Relaxed surfaces of Dy2Hf2O7 (Fd-3m)

Miller indices refer to the conventional cell with roughly a = 10.4 Å. A slab's termination, or an adsorbate's site, needn't be the most stable one. Unless it was free, the lattice is the bulk crystal's, which may come from another functional.

A (331) slab (20 Dy, 20 Hf and 70 O atoms), relaxed in r2SCAN with the first 44 atoms held:
110
Lattice="7.3837 0 0 3.6919 16.0924 0 0 0 27.2314" pbc="T T F"
O 1.846 6.832 11.35
Hf 3.692 5.929 11.563
Hf 7.384 5.929 11.563
Dy 5.538 13.975 11.563
Hf 9.23 13.975 11.563
O 5.538 5.026 11.776
O 3.425 12.766 12.122
O 7.65 12.766 12.122
O 1.846 2.485 12.375
O 5.538 2.117 12.461
O 3.959 10.225 12.721
O 7.117 10.225 12.721
Dy 3.692 0.847 12.761
Dy 7.384 0.847 12.761
O 3.959 7.562 12.8
O 7.117 7.562 12.8
Hf 5.538 8.893 12.761
Dy 9.23 8.893 12.761
O 9.23 15.302 13.147
O 5.538 15.669 13.06
O 3.425 5.021 13.399
O 7.65 5.021 13.399
O 5.538 12.761 13.746
Hf 1.846 3.811 13.958
Dy 5.538 3.811 13.958
Hf 3.692 11.858 13.958
Hf 7.384 11.858 13.958
O 9.23 10.954 14.171
O 3.425 2.602 14.518
O 7.65 2.602 14.518
O 5.538 8.413 14.77
O 1.846 8.046 14.857
O 3.959 0.061 15.116
O 7.117 0.061 15.116
Dy 3.692 6.776 15.156
Dy 7.384 6.776 15.156
O 3.425 13.49 15.196
O 7.65 13.49 15.196
Dy 5.538 14.822 15.156
Hf 9.23 14.822 15.156
O 1.846 5.138 15.542
O 5.538 5.505 15.456
O 3.959 10.949 15.795
O 7.117 10.949 15.795
O 1.853 6.303 7.861
O 3.499 11.84 7.907
Dy 5.329 12.918 7.937
O 7.916 14.622 7.931
O 7.462 11.976 7.98
Hf 9.181 12.996 8.05
O 3.592 14.456 8.013
O 1.855 3.46 8.343
O 5.547 4.126 8.393
Dy 3.518 4.944 8.388
Dy 7.577 4.941 8.384
O 3.785 9.167 8.741
O 7.252 9.194 8.694
O 1.882 0.494 8.78
O 5.592 0.95 8.762
Hf 7.337 0.049 9.119
Hf 3.815 0.073 9.112
Dy 9.194 8.032 9.191
Hf 5.527 8.276 9.195
O 4.162 6.714 9.677
O 6.952 6.738 9.668
O 9.233 12.611 9.946
O 5.472 12.398 9.979
Dy 7.382 10.964 10.172
Hf 1.864 2.691 10.266
Dy 3.648 10.919 10.252
Dy 5.566 2.982 10.39
O 3.292 4.242 10.44
O 7.785 4.234 10.438
O 3.653 1.647 10.5
O 7.482 1.627 10.509
O 5.536 9.486 10.708
O 9.194 9.791 10.694
O 3.54 15.103 10.833
O 7.533 15.091 10.807
O 5.541 2.625 16.161
Hf 3.694 1.658 16.478
Hf 7.385 1.655 16.481
Dy 9.227 9.801 16.466
Hf 5.538 9.851 16.532
O 1.849 0.749 16.66
O 3.893 8.543 16.966
O 7.182 8.542 16.966
O 5.53 13.993 17.122
O 9.23 14.274 17.128
Dy 5.538 4.48 17.334
O 3.732 5.958 17.354
O 7.344 5.957 17.354
O 3.332 3.396 17.545
O 7.744 3.393 17.547
Hf 1.846 4.76 17.548
Dy 3.701 12.664 17.503
Dy 7.368 12.673 17.504
O 9.225 11.551 17.695
O 5.537 11.251 17.958
O 4.173 0.642 18.121
O 6.961 0.614 18.135
Hf 3.556 7.478 18.602
Hf 7.519 7.477 18.603
O 9.229 8.635 18.631
Dy 5.504 15.486 18.587
Hf 9.225 15.296 18.745
O 1.846 6.144 19.103
O 5.538 7.458 19.234
O 3.628 14.296 19.179
O 7.441 14.315 19.172

A (211) slab (20 Dy, 20 Hf and 70 O atoms), relaxed in r2SCAN with the first 38 atoms held:
110
Lattice="7.3837 0 0 0 18.0863 0 0 0 25.9975" pbc="T T F"
O 1.846 0.536 11.175
O 1.846 14.101 11.175
O 3.959 2.043 11.779
O 7.117 2.043 11.779
O 3.959 6.565 11.779
O 7.117 6.565 11.779
Hf 0 0 11.933
Hf 3.692 0 11.933
Dy 0 9.043 11.933
Dy 3.692 9.043 11.933
O 0.267 11.522 12.087
O 3.425 11.522 12.087
O 0.267 16.043 12.087
O 3.425 16.043 12.087
O 5.538 3.986 12.691
O 5.538 17.551 12.691
O 1.846 3.768 12.999
Dy 1.846 6.029 12.999
Hf 5.538 6.029 12.999
O 1.846 8.29 12.999
Hf 1.846 15.072 12.999
Dy 5.538 15.072 12.999
O 5.538 8.072 13.307
O 5.538 12.593 13.307
O 0.267 0.536 13.91
O 3.425 0.536 13.91
O 0.267 14.101 13.91
O 3.425 14.101 13.91
Dy 0 3.014 14.064
Dy 3.692 3.014 14.064
Hf 0 12.058 14.064
Hf 3.692 12.058 14.064
O 3.959 5.493 14.218
O 7.117 5.493 14.218
O 3.959 10.015 14.218
O 7.117 10.015 14.218
O 1.846 11.522 14.822
O 1.846 16.043 14.822
O 4.911 1.047 7.592
O 3.586 9.233 7.615
O 0.731 10.212 7.598
O 3.499 5.073 7.671
Hf 7.149 11.771 7.788
Dy 3.754 3.062 7.891
O 1.658 6.821 8.533
O 5.563 15.667 8.463
Hf 5.486 17.619 8.648
O 2.031 2.12 8.724
Hf 2.005 8.828 8.667
O 5.682 11.173 8.711
Dy 5.309 8.822 8.925
O 1.882 15.901 8.923
Dy 1.907 0.019 9.093
O 5.545 6.533 9.108
O 0.499 12.824 9.242
Hf 3.503 5.995 9.444
O 3.569 12.757 9.72
Hf 0.077 6.243 9.789
O 0.049 8.346 9.788
O 7.109 17.76 9.78
O 4.016 3.865 9.892
O 3.491 8.1 9.899
Dy 3.67 14.931 9.896
Dy 0.109 15.04 9.918
O 4.001 17.594 9.902
O 7.026 4.11 9.981
O 1.941 10.082 10.375
O 1.869 5.359 10.648
Hf 1.964 12.022 10.71
Dy 1.719 3.193 10.78
Dy 5.374 12.003 10.913
O 5.627 14.293 10.943
Hf 5.577 3.157 10.993
O 5.482 9.823 11.014
O 5.482 2.235 14.984
Hf 5.577 8.901 15.005
Dy 5.374 0.055 15.084
O 5.627 15.851 15.054
Dy 1.719 8.864 15.218
Hf 1.964 0.036 15.287
O 1.869 6.699 15.349
O 1.941 1.975 15.623
O 7.026 7.947 16.017
O 3.491 3.957 16.099
O 4.016 8.193 16.106
O 4.001 12.55 16.095
Dy 0.109 15.104 16.079
Dy 3.67 15.213 16.102
O 0.049 3.712 16.21
Hf 0.077 5.814 16.209
O 7.109 12.384 16.218
O 3.569 17.387 16.277
Hf 3.503 6.062 16.554
O 0.499 17.32 16.756
O 5.545 5.524 16.889
Dy 1.907 12.039 16.904
Dy 5.309 3.235 17.073
O 1.882 14.243 17.074
O 5.682 0.885 17.286
Hf 2.005 3.23 17.33
O 2.031 9.937 17.273
Hf 5.486 12.525 17.35
O 1.658 5.236 17.464
O 5.563 14.477 17.534
Dy 3.754 8.996 18.106
Hf 7.149 0.287 18.209
O 3.499 6.985 18.327
O 0.731 1.845 18.399
O 3.586 2.825 18.383
O 4.911 11.01 18.406

A (331) slab (20 Dy, 20 Hf and 70 O atoms), relaxed in r2SCAN with the first 43 atoms held:
110
Lattice="7.3837 0 0 3.6919 16.0924 0 0 0 27.7438" pbc="T T F"
O 3.959 6.837 11.862
O 7.117 6.837 11.862
O 9.23 12.648 12.115
O 5.538 12.281 12.202
O 3.425 1.633 12.541
O 7.65 1.633 12.541
Hf 1.846 2.964 12.501
Dy 5.538 2.964 12.501
O 3.425 4.296 12.461
O 7.65 4.296 12.461
Dy 3.692 11.011 12.501
Dy 7.384 11.011 12.501
O 9.23 9.74 12.8
O 5.538 9.373 12.887
O 7.65 15.184 13.14
O 10.809 15.184 13.14
O 1.846 6.832 13.486
Hf 3.692 5.929 13.699
Hf 7.384 5.929 13.699
Dy 5.538 13.975 13.699
Hf 9.23 13.975 13.699
O 5.538 5.026 13.912
O 3.425 12.766 14.258
O 7.65 12.766 14.258
O 1.846 2.485 14.511
O 5.538 2.117 14.597
Dy 3.692 0.847 14.897
Dy 7.384 0.847 14.897
O 3.959 7.562 14.936
O 7.117 7.562 14.936
Hf 5.538 8.893 14.897
Dy 9.23 8.893 14.897
O 3.959 10.225 14.857
O 7.117 10.225 14.857
O 5.538 15.669 15.196
O 9.23 15.302 15.283
O 3.425 5.021 15.535
O 7.65 5.021 15.535
O 5.538 12.761 15.881
Hf 1.846 3.811 16.094
Dy 5.538 3.811 16.094
Hf 3.692 11.858 16.094
Hf 7.384 11.858 16.094
O 3.9 7.535 7.139
O 7.477 8.815 7.366
Dy 1.75 7.318 7.741
O 7.172 6.228 7.762
Hf 5.739 7.663 7.814
O 7.43 3.318 8.428
O 3.605 3.53 8.484
O 5.438 9.735 8.546
O 9.27 11.452 8.589
Hf 1.847 2.433 8.935
Hf 7.626 10.136 8.954
Dy 5.405 2.278 9.081
O 9.348 8.967 9.169
Hf 3.581 10.207 9.161
O 3.361 1.103 9.507
O 0.615 0.983 9.611
O 5.395 6.853 9.606
O 1.876 6.326 9.716
Dy 7.323 5.116 9.766
O 7.246 11.806 10.132
Hf 9.206 12.979 10.114
O 7.766 14.384 10.138
O 10.657 14.376 10.133
O 3.803 11.835 10.238
Dy 3.63 5.047 10.255
Dy 5.562 13.314 10.331
O 1.824 3.597 10.48
O 5.536 3.889 10.471
O 7.248 9.203 10.697
O 3.846 9.288 10.877
O 5.549 0.983 10.99
Hf 3.705 0.024 11.221
Hf 7.375 0.007 11.231
Hf 5.562 8.058 11.325
Dy 1.835 7.942 11.415
O 5.552 15.172 11.498
O 9.229 10.966 16.29
O 3.581 2.551 16.7
O 7.496 2.555 16.706
O 1.84 7.955 16.818
O 5.54 8.394 16.877
Dy 7.329 6.8 17.246
Dy 3.706 6.765 17.265
O 3.379 13.461 17.316
O 7.696 13.461 17.317
Dy 5.537 14.538 17.307
O 5.533 5.467 17.441
O 7.469 16.077 17.574
O 10.989 16.078 17.572
O 1.872 5.056 17.659
Hf 9.229 14.726 17.674
O 4.104 10.864 17.822
O 6.961 10.866 17.818
Hf 3.67 1.687 18.448
Hf 7.404 1.685 18.45
Dy 9.23 9.532 18.452
Hf 5.532 9.474 18.706
O 3.777 8.362 18.901
O 7.29 8.369 18.903
O 5.537 2.043 19.032
O 1.845 1.777 19.202
O 5.536 13.722 19.232
Dy 3.763 12.341 19.453
Dy 7.303 12.336 19.453
O 9.234 14.142 19.473
O 9.226 11.275 19.738
O 5.534 11.015 20.082

A (111) slab (16 Dy, 16 Hf and 56 O atoms), relaxed in r2SCAN with the first 38 atoms held:
88
Lattice="7.3837 0 0 0 12.789 0 0 0 27.3976" pbc="T T F"
Hf 0 0 11.656
Hf 3.692 0 11.656
Hf 1.846 3.197 11.656
Dy 5.538 3.197 11.656
Hf 0 6.394 11.656
Hf 3.692 6.394 11.656
Dy 1.846 9.592 11.656
Hf 5.538 9.592 11.656
O 0.267 1.977 12.192
O 3.425 1.977 12.192
O 5.538 5.637 12.192
O 3.959 8.372 12.192
O 7.117 8.372 12.192
O 1.846 12.031 12.192
O 1.846 3.505 13.699
O 0.267 6.24 13.699
O 3.425 6.24 13.699
O 5.538 9.9 13.699
O 3.959 12.635 13.699
O 7.117 12.635 13.699
O 5.538 3.197 13.917
O 1.846 9.592 13.917
Dy 0 2.131 14.67
Dy 3.692 2.131 14.67
Hf 1.846 5.329 14.67
Dy 5.538 5.329 14.67
Dy 0 8.526 14.67
Dy 3.692 8.526 14.67
Dy 1.846 11.723 14.67
Hf 5.538 11.723 14.67
O 1.846 1.066 15.424
O 5.538 7.46 15.424
O 5.538 0.758 15.642
O 0.267 4.417 15.642
O 3.425 4.417 15.642
O 1.846 7.152 15.642
O 3.959 10.811 15.642
O 7.117 10.811 15.642
O 3.561 1.994 7.702
O 1.896 11.851 7.705
O 1.82 5.265 8.006
O 3.738 8.486 7.957
O 5.467 11.806 8.051
Hf 2.032 0.901 8.439
Dy 3.682 10.581 8.656
Dy 5.324 0.997 8.83
Dy 3.462 4.04 8.76
Dy 2.043 7.349 8.765
Hf 5.357 7.581 8.849
Dy 0.014 10.958 8.797
Dy 0.069 4.438 8.921
O 5.603 3.241 9.331
O 3.991 6.238 9.406
O 5.832 9.401 9.409
O 1.68 9.546 9.436
O 0.255 0.364 9.468
O 1.664 2.807 9.48
O 7.029 6.562 9.491
O 3.349 0.223 9.652
O 1.867 7.071 11.015
O 3.972 10.801 10.991
O 5.52 0.754 11.075
O 0.298 4.447 11.1
O 3.4 4.365 11.057
O 7.078 10.892 11.091
O 5.538 5.233 16.923
O 0.092 8.564 16.916
O 3.6 8.564 16.917
O 1.846 11.601 16.921
O 3.848 2.214 17.013
O 7.228 2.214 17.016
Dy 1.846 1.078 17.574
Dy 5.538 7.468 17.56
Hf 5.538 0.989 17.735
Hf 3.741 4.262 17.657
Hf 7.334 4.262 17.657
Hf 1.846 7.582 17.661
Hf 0.109 10.563 17.655
Hf 3.583 10.563 17.655
O 1.846 3.624 18.165
O 0.355 6.223 18.181
O 3.337 6.223 18.18
O 5.538 9.95 18.161
O 3.998 12.509 18.195
O 7.077 12.509 18.195
O 1.846 9.566 18.539
O 5.537 3.663 18.755
O 5.535 2.312 19.315

A (111) slab (32 Dy, 32 Hf and 112 O atoms), relaxed in r2SCAN with the first 76 atoms held:
176
Lattice="14.7674 0 0 -7.3837 12.789 0 0 0 27.3976" pbc="T T F"
O -1.846 3.505 11.756
O 5.538 3.505 11.756
O -3.425 6.24 11.756
O -0.267 6.24 11.756
O 3.959 6.24 11.756
O 7.117 6.24 11.756
O -5.538 9.9 11.756
O 1.846 9.9 11.756
O -7.117 12.635 11.756
O -3.959 12.635 11.756
O 0.267 12.635 11.756
O 3.425 12.635 11.756
O 1.846 3.197 11.974
O 9.23 3.197 11.974
O -1.846 9.592 11.974
O 5.538 9.592 11.974
Dy 0 2.131 12.727
Dy 3.692 2.131 12.727
Dy 7.384 2.131 12.727
Dy 11.076 2.131 12.727
Hf -1.846 5.329 12.727
Dy 1.846 5.329 12.727
Hf 5.538 5.329 12.727
Dy 9.23 5.329 12.727
Dy -3.692 8.526 12.727
Dy 0 8.526 12.727
Dy 3.692 8.526 12.727
Dy 7.384 8.526 12.727
Hf -5.538 11.723 12.727
Dy -1.846 11.723 12.727
Hf 1.846 11.723 12.727
Dy 5.538 11.723 12.727
O 5.538 1.066 13.481
O 12.922 1.066 13.481
O 1.846 7.46 13.481
O 9.23 7.46 13.481
O 1.846 0.758 13.699
O 9.23 0.758 13.699
O -0.267 4.417 13.699
O 3.959 4.417 13.699
O 7.117 4.417 13.699
O 11.342 4.417 13.699
O -1.846 7.152 13.699
O 5.538 7.152 13.699
O -3.959 10.811 13.699
O 0.267 10.811 13.699
O 3.425 10.811 13.699
O 7.65 10.811 13.699
O 0.267 2.286 15.206
O 3.425 2.286 15.206
O 7.65 2.286 15.206
O 10.809 2.286 15.206
O 1.846 5.021 15.206
O 9.23 5.021 15.206
O -3.425 8.68 15.206
O -0.267 8.68 15.206
O 3.959 8.68 15.206
O 7.117 8.68 15.206
O -1.846 11.415 15.206
O 5.538 11.415 15.206
Hf 1.846 1.066 15.742
Dy 5.538 1.066 15.742
Hf 9.23 1.066 15.742
Dy 12.922 1.066 15.742
Hf 0 4.263 15.742
Hf 3.692 4.263 15.742
Hf 7.384 4.263 15.742
Hf 11.076 4.263 15.742
Hf -1.846 7.46 15.742
Dy 1.846 7.46 15.742
Hf 5.538 7.46 15.742
Dy 9.23 7.46 15.742
Hf -3.692 10.657 15.742
Hf 0 10.657 15.742
Hf 3.692 10.657 15.742
Hf 7.384 10.657 15.742
O 5.53 1.07 8.864
O 12.929 1.07 8.864
O 1.846 7.452 8.864
O 1.846 0.672 9.212
O 9.23 0.702 9.21
O 6.991 4.395 9.184
O 11.468 4.395 9.184
O -0.341 4.46 9.212
O 4.033 4.46 9.212
O -1.764 7.054 9.184
O 5.456 7.054 9.184
O 0.315 10.839 9.21
O 3.377 10.839 9.21
O -4.003 10.931 9.184
O 7.694 10.931 9.184
Hf 3.792 0.102 9.75
Hf 14.667 0.102 9.75
Hf 5.499 3.059 9.75
Hf 12.96 3.059 9.75
Hf 0.139 6.43 9.75
Hf 3.553 6.43 9.75
Hf 7.278 0.061 9.76
Hf 11.181 0.061 9.76
Dy 9.23 3.068 9.806
Dy 1.846 3.197 9.85
Hf -3.558 6.317 9.783
Hf 7.25 6.317 9.783
Hf 1.846 9.47 9.76
Hf -5.538 9.747 9.783
Dy -1.734 9.657 9.806
Dy 5.425 9.657 9.806
O 9.23 5.704 10.021
O -4.017 8.338 10.021
O 7.709 8.338 10.021
O -0.071 2.091 10.448
O 3.763 2.091 10.448
O 7.297 2.074 10.44
O 11.162 2.074 10.44
O 1.846 5.41 10.448
O 0.093 8.48 10.44
O 3.599 8.48 10.44
O -1.839 11.827 10.44
O 5.531 11.827 10.44
O -3.447 6.253 16.205
O 7.139 6.253 16.205
O -5.538 9.875 16.205
O -1.872 3.575 16.323
O 5.564 3.575 16.323
O -0.341 6.228 16.323
O 4.033 6.228 16.323
O 1.846 9.915 16.272
O -7.07 12.577 16.323
O -4.006 12.577 16.323
O 0.28 12.628 16.272
O 3.412 12.628 16.272
O 9.23 1.391 17.74
O -0.282 10.495 17.74
O 3.974 10.495 17.74
O 1.846 1.48 17.759
O 0.358 4.056 17.759
O 3.333 4.056 17.759
O 7.868 4.234 17.822
O 10.591 4.234 17.822
O -2.063 7.894 17.822
O 5.755 7.894 17.822
O -3.425 10.252 17.822
O 7.116 10.252 17.822
O 5.518 1.077 17.876
O 12.942 1.077 17.876
O 1.846 7.437 17.876
O 9.23 7.46 18.232
Dy -3.496 6.281 18.405
Dy 7.188 6.281 18.405
Dy -5.538 9.818 18.405
Dy 7.358 0.015 18.738
Dy 11.102 0.015 18.738
Dy 0.027 0.132 18.749
Dy 3.665 0.132 18.749
Dy -1.718 3.154 18.749
Dy 5.41 3.154 18.749
Dy 0.101 6.305 18.749
Dy 3.591 6.305 18.749
Dy 1.846 9.562 18.738
Hf 9.23 2.904 18.892
Hf -1.592 9.738 18.892
Hf 5.284 9.738 18.892
Hf 1.846 3.197 19.013
O 1.846 11.723 19.248
O -1.829 5.319 19.306
O 5.521 5.319 19.306
O -5.538 11.743 19.306
O 7.506 2.169 19.635
O 10.953 2.169 19.635
O -0.093 8.614 19.635
O 3.785 8.614 19.635
O -1.817 11.598 19.635
O 5.508 11.598 19.635
O 0.102 2.19 19.679
O 3.59 2.19 19.679
O 1.846 5.211 19.679
